Relaxed structures from a DFT study of these cases:
- C in place of one Si atom 0.6 Å below the Ni-terminated δ-Ni2Si(100) surface; axes b < a < c
- C in place of one Si atom 3.1 Å below the Ni-terminated δ-Ni2Si(100) surface; axes b < a < c
- C in place of one Si atom 3.5 Å below the Ni-terminated δ-Ni2Si(100) surface; axes b < a < c

They can include metastable forms, forms that only their symmetry keeps from distorting, and reference structures, such as a clean host or a free molecule. Many lattices were held, and may come from another functional. Learned potentials proposed many of the starting structures, and made any amorphous part.

A slab (1 C, 40 Ni and 19 Si atoms), relaxed in rev-vdW-DF2 with the first 24 atoms held:
60
Lattice="7.9554 0 0 -3.4654 6.5672 0 0 0 25.6" pbc="T T F"
Ni 0.833 1.489 5.5
Ni -0.9 4.773 5.5
Ni 3.056 2.662 6.145
Ni 1.323 5.945 6.145
Si 6.811 0.446 6.372
Si 5.078 3.729 6.372
Si 2.833 0.446 6.732
Si 1.101 3.729 6.732
Ni -0.922 2.662 6.958
Ni -2.655 5.945 6.958
Ni 4.811 1.489 7.603
Ni 3.078 4.773 7.603
Ni 1.412 1.794 8.006
Ni -0.321 5.078 8.006
Ni 7.145 0.622 8.652
Ni 5.412 3.905 8.652
Si 3.39 2.838 8.878
Si 1.657 6.122 8.878
Si -0.588 2.838 9.238
Si -2.321 6.122 9.238
Ni 3.167 0.622 9.464
Ni 1.434 3.905 9.464
Ni 5.39 1.794 10.109
Ni 3.657 5.078 10.109
Ni 0.803 1.473 10.531
Ni -0.921 4.761 10.538
Ni 3.05 2.659 11.127
Ni 1.312 5.94 11.134
Si 6.804 0.443 11.431
Si 5.076 3.729 11.393
Si 1.081 3.728 11.75
Si 2.82 0.431 11.75
Ni -0.919 2.663 12.061
Ni -2.653 5.949 12.061
Ni 4.788 1.474 12.568
Ni 3.052 4.764 12.568
Ni 1.415 1.797 12.985
Ni -0.371 5.052 13.048
Ni 5.399 3.901 13.636
Ni 7.159 0.631 13.702
Si 3.359 2.824 13.935
Si 1.691 6.142 13.907
Ni 3.128 0.565 14.418
Si -0.679 2.816 14.415
Ni 1.364 3.907 14.418
Si -2.392 6.062 14.415
Ni 5.234 1.826 15.019
Ni 3.592 4.937 15.019
Ni 1.013 1.587 15.426
Ni -1.134 4.651 15.849
Ni 1.193 5.879 16.077
Ni 3.041 2.657 16.215
Si 2.687 0.391 16.727
Ni -0.939 2.074 16.734
Si 0.97 3.643 16.727
Ni -3.151 6.267 16.734
Si 4.972 3.676 16.88
C 6.399 0.231 17.172
Ni 4.825 1.272 17.399
Ni 2.905 4.911 17.4

A slab (1 C, 40 Ni and 19 Si atoms), relaxed in rev-vdW-DF2 with the first 24 atoms held:
60
Lattice="7.9554 0 0 -3.4654 6.5672 0 0 0 25.6" pbc="T T F"
Ni 0.833 1.489 5.5
Ni -0.9 4.773 5.5
Ni 3.056 2.662 6.145
Ni 1.323 5.945 6.145
Si 6.811 0.446 6.372
Si 5.078 3.729 6.372
Si 2.833 0.446 6.732
Si 1.101 3.729 6.732
Ni -0.922 2.662 6.958
Ni -2.655 5.945 6.958
Ni 4.811 1.489 7.603
Ni 3.078 4.773 7.603
Ni 1.412 1.794 8.006
Ni -0.321 5.078 8.006
Ni 7.145 0.622 8.652
Ni 5.412 3.905 8.652
Si 3.39 2.838 8.878
Si 1.657 6.122 8.878
Si -0.588 2.838 9.238
Si -2.321 6.122 9.238
Ni 3.167 0.622 9.464
Ni 1.434 3.905 9.464
Ni 5.39 1.794 10.109
Ni 3.657 5.078 10.109
Ni 0.805 1.438 10.552
Ni -0.958 4.779 10.552
Ni 3.042 2.656 11.13
Ni 1.311 5.938 11.131
Si 6.828 0.414 11.408
Si 5.061 3.761 11.409
Si 1.072 3.714 11.71
Si 2.808 0.433 11.76
Ni -0.953 2.646 12.022
Ni -2.586 5.983 12.364
Ni 4.761 1.464 12.556
Ni 3.049 4.756 12.581
Ni 1.318 1.869 13.027
Ni -0.313 4.959 13.025
Ni 7.098 0.596 13.645
Ni 5.365 3.888 13.649
Si 3.361 2.782 13.885
Si 1.594 6.131 13.883
C -2.537 5.999 14.303
Ni 2.848 0.452 14.364
Si -0.65 2.804 14.373
Ni 1.429 3.903 14.447
Ni 5.208 1.701 14.983
Ni 3.826 5.172 15.066
Ni 0.683 1.07 15.498
Ni -1.32 4.88 15.501
Ni 2.814 2.511 16.056
Ni 1.069 5.833 16.056
Ni -1.103 2.564 16.641
Si 0.88 3.615 16.696
Si 2.634 0.338 16.782
Si 6.558 0.293 16.778
Si 4.809 3.601 16.772
Ni -2.85 5.838 17.203
Ni 2.831 4.64 17.323
Ni 4.605 1.379 17.351

A slab (1 C, 40 Ni and 19 Si atoms), relaxed in rev-vdW-DF2 with the first 24 atoms held:
60
Lattice="7.9554 0 0 -3.4654 6.5672 0 0 0 25.6" pbc="T T F"
Ni 0.833 1.489 5.5
Ni -0.9 4.773 5.5
Ni 3.056 2.662 6.145
Ni 1.323 5.945 6.145
Si 6.811 0.446 6.372
Si 5.078 3.729 6.372
Si 2.833 0.446 6.732
Si 1.101 3.729 6.732
Ni -0.922 2.662 6.958
Ni -2.655 5.945 6.958
Ni 4.811 1.489 7.603
Ni 3.078 4.773 7.603
Ni 1.412 1.794 8.006
Ni -0.321 5.078 8.006
Ni 7.145 0.622 8.652
Ni 5.412 3.905 8.652
Si 3.39 2.838 8.878
Si 1.657 6.122 8.878
Si -0.588 2.838 9.238
Si -2.321 6.122 9.238
Ni 3.167 0.622 9.464
Ni 1.434 3.905 9.464
Ni 5.39 1.794 10.109
Ni 3.657 5.078 10.109
Ni 0.826 1.479 10.538
Ni -0.904 4.767 10.518
Ni 1.316 5.952 11.099
Ni 3.044 2.671 11.168
Si 6.801 0.452 11.427
Si 5.085 3.723 11.36
Si 1.082 3.733 11.745
Si 2.86 0.452 11.799
Ni -0.909 2.652 12.027
Ni -2.653 5.955 12.007
Ni 4.843 1.473 12.575
Ni 2.997 4.848 12.598
Ni -0.334 5.068 12.995
Ni 1.326 1.768 13.067
Ni 5.469 3.933 13.575
Ni 6.969 0.528 13.767
Si 3.428 2.812 13.831
C 2.286 5.692 14.148
Si -0.618 2.816 14.34
Si -2.318 6.136 14.318
Ni 3.188 0.612 14.355
Ni 1.458 3.949 14.367
Ni 3.777 4.901 15.029
Ni 5.29 1.975 15.067
Ni -0.76 4.846 15.507
Ni 0.844 1.507 15.595
Ni 1.494 6.043 15.762
Ni 3.002 2.639 16.108
Si 2.889 0.387 16.651
Si 1.075 3.823 16.692
Ni -2.624 5.864 16.744
Si 6.867 0.483 16.835
Ni -0.967 2.744 16.772
Si 4.916 3.633 16.956
Ni 4.82 1.366 17.37
Ni 3 4.849 17.373

A slab (1 C, 40 Ni and 19 Si atoms), relaxed in rev-vdW-DF2 with the first 24 atoms held:
60
Lattice="7.9554 0 0 -3.4654 6.5672 0 0 0 25.6" pbc="T T F"
Ni 0.833 1.489 5.5
Ni -0.9 4.773 5.5
Ni 3.056 2.662 6.145
Ni 1.323 5.945 6.145
Si 6.811 0.446 6.372
Si 5.078 3.729 6.372
Si 2.833 0.446 6.732
Si 1.101 3.729 6.732
Ni -0.922 2.662 6.958
Ni -2.655 5.945 6.958
Ni 4.811 1.489 7.603
Ni 3.078 4.773 7.603
Ni 1.412 1.794 8.006
Ni -0.321 5.078 8.006
Ni 7.145 0.622 8.652
Ni 5.412 3.905 8.652
Si 3.39 2.838 8.878
Si 1.657 6.122 8.878
Si -0.588 2.838 9.238
Si -2.321 6.122 9.238
Ni 3.167 0.622 9.464
Ni 1.434 3.905 9.464
Ni 5.39 1.794 10.109
Ni 3.657 5.078 10.109
Ni -0.905 4.77 10.53
Ni 0.808 1.476 10.55
Ni 1.308 5.937 11.048
Ni 3.081 2.675 11.219
Si 5.091 3.736 11.343
Si 6.807 0.444 11.474
Si 2.784 0.452 11.719
Si 1.078 3.687 11.718
Ni -0.936 2.641 12.029
Ni -2.679 5.946 12.03
Ni 4.838 1.232 12.66
Ni 2.888 4.937 12.657
Ni -0.114 5.19 13.018
Ni 1.311 1.744 13.078
Ni 5.536 3.971 13.539
Si 3.429 2.859 13.774
C 1.555 6.062 13.777
Ni 6.844 0.463 13.991
Si -0.601 2.793 14.33
Si -2.367 6.138 14.331
Ni 3.186 0.634 14.385
Ni 1.456 3.92 14.383
Ni 5.251 2.103 15.072
Ni 3.833 4.79 15.073
Ni -0.776 4.838 15.494
Ni 0.869 1.51 15.596
Ni 1.512 6.047 15.655
Ni 2.98 2.623 16.123
Si 6.87 0.478 16.611
Si 2.926 0.355 16.671
Si 1.077 3.858 16.671
Ni -0.954 2.754 16.776
Ni -2.597 5.869 16.777
Si 4.903 3.638 16.948
Ni 4.857 1.342 17.335
Ni 2.982 4.896 17.335
